Relaxed structures from a DFT study of Cu(cyclo[CCH2CH2CHCHCH2CH2CH])(hfac) adsorbed on Al-terminated θ-CuAl2(001)

They can include metastable forms and reference structures, such as a clean host or a free molecule. Learned potentials proposed many of the starting structures, and made any amorphous part.

A slab (Al80C13Cu31F6H12O2), relaxed in rev-vdW-DF2 with the first 60 atoms held:
144
Lattice="13.5152 0 0 0 13.5152 0 0 0 27.5" pbc="T T F"
Al 2.275 0.068 6
Al 5.474 0.428 6
Al 13.447 2.275 6
Al 3.131 2.635 6
Al 7.681 2.771 6
Al 10.88 3.131 6
Al 5.338 4.978 6
Al 8.537 5.338 6
Al 13.087 5.474 6
Al 2.771 5.834 6
Al 10.744 7.681 6
Al 0.428 8.041 6
Al 4.978 8.177 6
Al 8.177 8.537 6
Al 2.635 10.384 6
Al 5.834 10.744 6
Al 10.384 10.88 6
Al 0.068 11.24 6
Al 8.041 13.087 6
Al 11.24 13.447 6
Cu 0 0 7.218
Cu 9.461 1.352 7.218
Cu 5.406 2.703 7.218
Cu 1.352 4.055 7.218
Cu 10.812 5.406 7.218
Cu 6.758 6.758 7.218
Cu 2.703 8.109 7.218
Cu 12.164 9.461 7.218
Cu 8.109 10.812 7.218
Cu 4.055 12.164 7.218
Al 3.987 0.924 8.435
Al 7.186 1.284 8.435
Al 11.736 1.419 8.435
Al 1.419 1.779 8.435
Al 9.393 3.627 8.435
Al 12.591 3.987 8.435
Al 3.627 4.122 8.435
Al 6.826 4.482 8.435
Al 1.284 6.33 8.435
Al 4.482 6.69 8.435
Al 9.033 6.826 8.435
Al 12.232 7.186 8.435
Al 6.69 9.033 8.435
Al 9.889 9.393 8.435
Al 0.924 9.529 8.435
Al 4.122 9.889 8.435
Al 12.096 11.736 8.435
Al 1.779 12.096 8.435
Al 6.33 12.232 8.435
Al 9.529 12.591 8.435
Cu 0 0 9.653
Cu 9.461 1.352 9.653
Cu 5.406 2.703 9.653
Cu 1.352 4.055 9.653
Cu 10.812 5.406 9.653
Cu 6.758 6.758 9.653
Cu 2.703 8.109 9.653
Cu 12.164 9.461 9.653
Cu 8.109 10.812 9.653
Cu 4.055 12.164 9.653
Al 2.294 0.08 10.807
Al 13.454 2.264 10.822
Al 3.132 2.619 10.816
Al 7.682 2.766 10.775
Al 10.923 3.107 10.779
Al 5.31 4.984 10.79
Al 8.528 5.316 10.795
Al 13.101 5.494 10.822
Al 2.778 5.823 10.805
Al 10.717 7.707 10.789
Al 0.422 8.044 10.822
Al 5.008 8.242 10.802
Al 2.651 10.396 10.823
Al 10.367 10.901 10.791
Al 8.032 13.08 10.842
Al 11.213 13.423 10.785
Al 5.545 0.415 10.855
Al 8.161 8.546 10.852
Al 5.845 10.777 10.862
Al 0.089 11.241 10.854
Cu 9.438 1.355 12.095
Cu 5.433 2.69 12.131
Cu 1.346 4.051 12.127
Cu 10.85 5.413 12.11
Cu 6.77 6.81 12.137
Cu 2.699 8.089 12.1
Cu 12.187 9.515 12.136
Cu 8.066 10.762 12.143
Cu 4.149 12.184 12.132
Cu 13.502 13.477 12.147
Al 9.424 3.688 13.038
Al 4.459 6.605 13.011
Al 9.128 6.892 13.044
Al 11.769 11.84 13.049
Al 3.946 0.95 13.082
Al 11.719 1.41 13.078
Al 1.46 1.752 13.095
Al 12.569 3.886 13.066
Al 3.621 4.124 13.104
Al 6.856 4.555 13.058
Al 1.226 6.346 13.084
Al 12.263 7.222 13.092
Al 9.941 9.409 13.106
Al 0.988 9.608 13.085
Al 4.205 9.774 13.056
Al 1.845 12.081 13.097
Al 9.221 12.684 13.273
Al 7.397 1.919 13.388
Al 7.022 8.887 13.499
Al 6.28 11.879 13.516
O 7.666 12.918 14.392
C 7.324 0.671 15.043
O 5.342 11.926 15.129
Cu 5.302 9.807 15.244
H 5.026 6.497 15.501
C 7.174 8.71 15.51
F 9.642 0.889 15.65
C 5.999 0.635 15.714
H 7.329 6.571 15.688
H 7.726 10.756 15.701
C 5.178 13.078 15.793
C 8.365 0.932 16.127
H 3.44 8.18 16.053
C 6.866 7.412 16.237
C 7.356 9.867 16.23
F 2.907 12.453 16.189
H 5.724 1.536 16.264
C 5.351 7.089 16.377
C 4.433 8.277 16.505
F 8.184 2.153 16.69
C 3.976 13.105 16.715
F 3.582 0.843 17.029
F 8.322 0.014 17.136
H 5.205 6.417 17.244
H 7.343 7.424 17.23
C 4.677 9.348 17.33
H 3.881 10.088 17.456
C 7.143 10.083 17.711
H 7.088 11.17 17.877
F 4.263 12.474 17.896
C 5.854 9.423 18.279
H 8.014 9.733 18.295
H 6.082 8.405 18.63
H 5.546 9.995 19.168

A slab (Al80C13Cu31F6H12O2), relaxed in rev-vdW-DF2 with the first 60 atoms held:
144
Lattice="13.5152 0 0 0 13.5152 0 0 0 27.5" pbc="T T F"
Al 2.275 0.068 6
Al 5.474 0.428 6
Al 13.447 2.275 6
Al 3.131 2.635 6
Al 7.681 2.771 6
Al 10.88 3.131 6
Al 5.338 4.978 6
Al 8.537 5.338 6
Al 13.087 5.474 6
Al 2.771 5.834 6
Al 10.744 7.681 6
Al 0.428 8.041 6
Al 4.978 8.177 6
Al 8.177 8.537 6
Al 2.635 10.384 6
Al 5.834 10.744 6
Al 10.384 10.88 6
Al 0.068 11.24 6
Al 8.041 13.087 6
Al 11.24 13.447 6
Cu 0 0 7.218
Cu 9.461 1.352 7.218
Cu 5.406 2.703 7.218
Cu 1.352 4.055 7.218
Cu 10.812 5.406 7.218
Cu 6.758 6.758 7.218
Cu 2.703 8.109 7.218
Cu 12.164 9.461 7.218
Cu 8.109 10.812 7.218
Cu 4.055 12.164 7.218
Al 3.987 0.924 8.435
Al 7.186 1.284 8.435
Al 11.736 1.419 8.435
Al 1.419 1.779 8.435
Al 9.393 3.627 8.435
Al 12.591 3.987 8.435
Al 3.627 4.122 8.435
Al 6.826 4.482 8.435
Al 1.284 6.33 8.435
Al 4.482 6.69 8.435
Al 9.033 6.826 8.435
Al 12.232 7.186 8.435
Al 6.69 9.033 8.435
Al 9.889 9.393 8.435
Al 0.924 9.529 8.435
Al 4.122 9.889 8.435
Al 12.096 11.736 8.435
Al 1.779 12.096 8.435
Al 6.33 12.232 8.435
Al 9.529 12.591 8.435
Cu 0 0 9.653
Cu 9.461 1.352 9.653
Cu 5.406 2.703 9.653
Cu 1.352 4.055 9.653
Cu 10.812 5.406 9.653
Cu 6.758 6.758 9.653
Cu 2.703 8.109 9.653
Cu 12.164 9.461 9.653
Cu 8.109 10.812 9.653
Cu 4.055 12.164 9.653
Al 5.501 0.395 10.768
Al 13.433 2.294 10.764
Al 7.667 2.783 10.826
Al 10.89 3.139 10.818
Al 5.323 4.985 10.784
Al 8.526 5.319 10.815
Al 13.098 5.537 10.777
Al 2.804 5.855 10.785
Al 10.722 7.704 10.802
Al 0.435 8.068 10.819
Al 4.986 8.209 10.768
Al 8.179 8.547 10.834
Al 5.806 10.722 10.795
Al 10.391 10.906 10.799
Al 0.134 11.256 10.834
Al 8.03 13.086 10.824
Al 11.235 13.437 10.805
Al 2.253 0.031 10.9
Al 3.08 2.561 10.87
Al 2.657 10.376 10.865
Cu 0.02 0.061 12.133
Cu 9.431 1.365 12.143
Cu 5.347 2.674 12.135
Cu 1.37 4.109 12.099
Cu 10.79 5.431 12.121
Cu 6.784 6.764 12.103
Cu 2.745 8.146 12.12
Cu 12.175 9.496 12.115
Cu 8.089 10.81 12.133
Cu 3.993 12.098 12.149
Al 3.67 4.302 12.99
Al 1.237 6.391 13.035
Al 6.484 9.084 12.993
Al 0.958 9.647 13.033
Al 3.99 0.841 13.06
Al 7.118 1.194 13.075
Al 11.7 1.494 13.058
Al 9.279 3.676 13.08
Al 12.552 4.062 13.068
Al 6.782 4.489 13.101
Al 4.535 6.754 13.089
Al 9.053 6.918 13.074
Al 12.266 7.202 13.076
Al 9.9 9.394 13.095
Al 12.05 11.781 13.062
Al 6.279 12.222 13.097
Al 9.561 12.576 13.095
Al 0.881 2.096 13.344
Al 3.93 9.966 13.483
Al 1.783 12.486 13.545
O 2.769 0.487 14.464
C 1.881 1.498 15.062
O 0.737 12.234 15.091
F 3.807 2.942 15.241
Cu 1.721 10.364 15.22
H 2.577 7.164 15.368
C 3.809 9.934 15.503
H 4.722 7.997 15.71
H 3.639 12.052 15.696
C 2.711 2.445 15.907
C 0.839 0.944 15.957
H 0.491 8.136 15.962
C 0.365 13.202 15.955
C 3.958 8.608 16.229
C 3.559 11.087 16.216
F 1.98 3.513 16.314
C 2.655 7.766 16.29
C 1.385 8.56 16.434
F 12.026 11.806 16.476
H 0.398 1.654 16.658
F 3.221 1.859 17.025
C 12.82 12.797 16.954
H 2.732 7.035 17.117
H 4.357 8.775 17.242
F 12.02 0.315 17.309
C 1.231 9.636 17.272
H 0.224 10.044 17.385
C 3.256 11.207 17.694
H 2.805 12.199 17.855
F 13.369 12.322 18.119
C 2.286 10.121 18.243
H 4.185 11.197 18.294
H 2.861 9.254 18.599
H 1.776 10.539 19.124

A slab (Al80C13Cu31F6H12O2), relaxed in rev-vdW-DF2 with the first 60 atoms held:
144
Lattice="13.5152 0 0 0 13.5152 0 0 0 27.5" pbc="T T F"
Al 2.275 0.068 6
Al 5.474 0.428 6
Al 13.447 2.275 6
Al 3.131 2.635 6
Al 7.681 2.771 6
Al 10.88 3.131 6
Al 5.338 4.978 6
Al 8.537 5.338 6
Al 13.087 5.474 6
Al 2.771 5.834 6
Al 10.744 7.681 6
Al 0.428 8.041 6
Al 4.978 8.177 6
Al 8.177 8.537 6
Al 2.635 10.384 6
Al 5.834 10.744 6
Al 10.384 10.88 6
Al 0.068 11.24 6
Al 8.041 13.087 6
Al 11.24 13.447 6
Cu 0 0 7.218
Cu 9.461 1.352 7.218
Cu 5.406 2.703 7.218
Cu 1.352 4.055 7.218
Cu 10.812 5.406 7.218
Cu 6.758 6.758 7.218
Cu 2.703 8.109 7.218
Cu 12.164 9.461 7.218
Cu 8.109 10.812 7.218
Cu 4.055 12.164 7.218
Al 3.987 0.924 8.435
Al 7.186 1.284 8.435
Al 11.736 1.419 8.435
Al 1.419 1.779 8.435
Al 9.393 3.627 8.435
Al 12.591 3.987 8.435
Al 3.627 4.122 8.435
Al 6.826 4.482 8.435
Al 1.284 6.33 8.435
Al 4.482 6.69 8.435
Al 9.033 6.826 8.435
Al 12.232 7.186 8.435
Al 6.69 9.033 8.435
Al 9.889 9.393 8.435
Al 0.924 9.529 8.435
Al 4.122 9.889 8.435
Al 12.096 11.736 8.435
Al 1.779 12.096 8.435
Al 6.33 12.232 8.435
Al 9.529 12.591 8.435
Cu 0 0 9.653
Cu 9.461 1.352 9.653
Cu 5.406 2.703 9.653
Cu 1.352 4.055 9.653
Cu 10.812 5.406 9.653
Cu 6.758 6.758 9.653
Cu 2.703 8.109 9.653
Cu 12.164 9.461 9.653
Cu 8.109 10.812 9.653
Cu 4.055 12.164 9.653
Al 7.983 13.115 10.733
Al 2.252 0.082 10.829
Al 5.456 0.432 10.819
Al 13.425 2.265 10.813
Al 3.112 2.615 10.805
Al 7.695 2.814 10.791
Al 10.915 3.118 10.814
Al 5.319 4.983 10.813
Al 8.542 5.34 10.814
Al 13.076 5.466 10.807
Al 2.771 5.816 10.82
Al 0.407 8.003 10.778
Al 4.984 8.197 10.812
Al 8.243 8.524 10.806
Al 2.593 10.376 10.777
Al 5.825 10.727 10.814
Al 10.396 10.962 10.81
Al 10.811 7.658 10.915
Al 0.051 11.252 10.854
Al 11.254 13.484 10.922
Cu 9.474 1.376 12.093
Cu 5.395 2.708 12.123
Cu 1.338 4.047 12.109
Cu 10.821 5.393 12.135
Cu 6.754 6.765 12.117
Cu 2.713 8.068 12.097
Cu 12.16 9.507 12.101
Cu 8.123 10.812 12.127
Cu 4.056 12.174 12.123
Cu 13.469 13.492 12.177
Al 7.167 1.247 13.014
Al 1.099 6.369 12.975
Al 1.785 11.937 13.019
Al 9.412 12.648 13.034
Al 3.871 0.967 13.073
Al 1.367 1.787 13.136
Al 9.37 3.629 13.093
Al 12.566 3.854 13.086
Al 3.612 4.144 13.088
Al 6.888 4.469 13.073
Al 4.472 6.62 13.077
Al 9.019 6.849 13.096
Al 6.615 9.054 13.068
Al 9.858 9.347 13.096
Al 0.953 9.404 13.135
Al 4.101 9.879 13.095
Al 6.347 12.282 13.073
Al 11.669 1.393 13.411
Al 12.226 11.694 13.384
Al 12.082 6.981 13.548
O 10.716 12.462 14.352
Cu 12.133 9.305 14.477
O 13.027 11.333 15
C 11.171 0.168 15.069
F 8.82 0.618 15.4
C 12.103 7.511 15.536
H 0.699 7.044 15.653
H 10.139 8.315 15.656
C 13.104 12.311 15.927
C 12.338 13.416 15.949
C 10.047 0.606 16.003
H 13.219 4.936 16.018
C 11.097 8.2 16.182
C 13.327 7.072 16.313
F 1.929 12.07 16.27
F 10.279 1.86 16.473
H 12.542 0.659 16.707
C 13.124 5.639 16.867
C 0.714 12.088 16.902
H 0.059 7.783 17.116
F 9.896 13.315 17.09
H 11.406 4.351 17.386
H 0.456 5.399 17.538
F 0.594 10.88 17.521
C 11.813 5.354 17.555
C 11.057 8.653 17.627
H 10.024 8.965 17.845
H 11.678 9.557 17.761
F 0.781 13.035 17.862
C 11.106 6.186 18.332
H 10.155 5.824 18.736
C 11.499 7.595 18.682
H 12.586 7.652 18.832
H 11.046 7.877 19.644

A slab (Al80C13Cu31F6H12O2), relaxed in rev-vdW-DF2 with the first 60 atoms held:
144
Lattice="13.5152 0 0 0 13.5152 0 0 0 27.5" pbc="T T F"
Al 2.275 0.068 6
Al 5.474 0.428 6
Al 13.447 2.275 6
Al 3.131 2.635 6
Al 7.681 2.771 6
Al 10.88 3.131 6
Al 5.338 4.978 6
Al 8.537 5.338 6
Al 13.087 5.474 6
Al 2.771 5.834 6
Al 10.744 7.681 6
Al 0.428 8.041 6
Al 4.978 8.177 6
Al 8.177 8.537 6
Al 2.635 10.384 6
Al 5.834 10.744 6
Al 10.384 10.88 6
Al 0.068 11.24 6
Al 8.041 13.087 6
Al 11.24 13.447 6
Cu 0 0 7.218
Cu 9.461 1.352 7.218
Cu 5.406 2.703 7.218
Cu 1.352 4.055 7.218
Cu 10.812 5.406 7.218
Cu 6.758 6.758 7.218
Cu 2.703 8.109 7.218
Cu 12.164 9.461 7.218
Cu 8.109 10.812 7.218
Cu 4.055 12.164 7.218
Al 3.987 0.924 8.435
Al 7.186 1.284 8.435
Al 11.736 1.419 8.435
Al 1.419 1.779 8.435
Al 9.393 3.627 8.435
Al 12.591 3.987 8.435
Al 3.627 4.122 8.435
Al 6.826 4.482 8.435
Al 1.284 6.33 8.435
Al 4.482 6.69 8.435
Al 9.033 6.826 8.435
Al 12.232 7.186 8.435
Al 6.69 9.033 8.435
Al 9.889 9.393 8.435
Al 0.924 9.529 8.435
Al 4.122 9.889 8.435
Al 12.096 11.736 8.435
Al 1.779 12.096 8.435
Al 6.33 12.232 8.435
Al 9.529 12.591 8.435
Cu 0 0 9.653
Cu 9.461 1.352 9.653
Cu 5.406 2.703 9.653
Cu 1.352 4.055 9.653
Cu 10.812 5.406 9.653
Cu 6.758 6.758 9.653
Cu 2.703 8.109 9.653
Cu 12.164 9.461 9.653
Cu 8.109 10.812 9.653
Cu 4.055 12.164 9.653
Al 2.279 0.078 10.781
Al 5.504 0.419 10.777
Al 3.142 2.595 10.781
Al 5.357 4.972 10.804
Al 8.535 5.271 10.85
Al 13.103 5.487 10.766
Al 2.827 5.822 10.781
Al 10.736 7.693 10.802
Al 0.433 8.029 10.822
Al 4.995 8.198 10.806
Al 8.204 8.536 10.794
Al 2.617 10.391 10.812
Al 5.841 10.741 10.825
Al 10.391 10.913 10.813
Al 0.086 11.252 10.822
Al 8.021 13.121 10.801
Al 11.218 13.453 10.796
Al 13.38 2.314 10.879
Al 7.665 2.747 10.891
Al 10.872 3.144 10.915
Cu 13.489 0.046 12.133
Cu 5.418 2.657 12.109
Cu 1.395 4.029 12.093
Cu 10.851 5.4 12.132
Cu 6.778 6.765 12.107
Cu 2.717 8.118 12.127
Cu 12.184 9.485 12.14
Cu 8.113 10.835 12.123
Cu 4.061 12.132 12.099
Cu 9.409 1.421 12.169
Al 1.555 1.737 13.019
Al 3.668 4.158 13.031
Al 9.068 6.926 13.037
Al 6.375 12.402 12.994
Al 4 0.875 13.063
Al 6.812 4.49 13.078
Al 1.321 6.347 13.061
Al 4.491 6.643 13.073
Al 12.301 7.204 13.064
Al 6.686 9.04 13.089
Al 9.888 9.4 13.1
Al 0.977 9.644 13.079
Al 4.201 9.865 13.077
Al 12.011 11.791 13.071
Al 1.794 12.142 13.104
Al 9.523 12.638 13.097
Al 11.657 1.362 13.158
Al 12.844 4.431 13.303
Al 7.219 1.442 13.445
Al 9.499 3.709 13.353
O 11.625 2.32 14.665
C 12.478 3.389 15.068
O 9.584 4.326 15.089
F 0.795 1.805 15.208
Cu 7.586 3.666 15.238
H 4.393 2.825 15.351
C 7.153 1.55 15.46
H 5.199 0.663 15.63
H 9.27 1.715 15.655
C 0.122 2.838 15.875
C 11.836 4.424 15.915
C 10.546 4.806 15.898
H 5.382 4.885 16.014
C 5.819 1.403 16.174
C 8.305 1.762 16.18
F 1.061 3.774 16.155
C 4.996 2.715 16.27
F 9.068 6.622 16.336
C 5.806 3.971 16.447
H 12.502 4.974 16.581
C 10.085 5.882 16.856
F 13.268 2.276 17.049
H 4.263 2.628 17.095
H 5.974 0.971 17.175
F 11.075 6.739 17.2
C 6.882 4.09 17.293
H 7.294 5.091 17.444
C 8.423 2.028 17.664
H 9.422 2.457 17.84
F 9.609 5.357 18.032
H 8.394 1.085 18.24
C 7.351 3.001 18.235
H 6.473 2.431 18.574
H 7.774 3.481 19.13
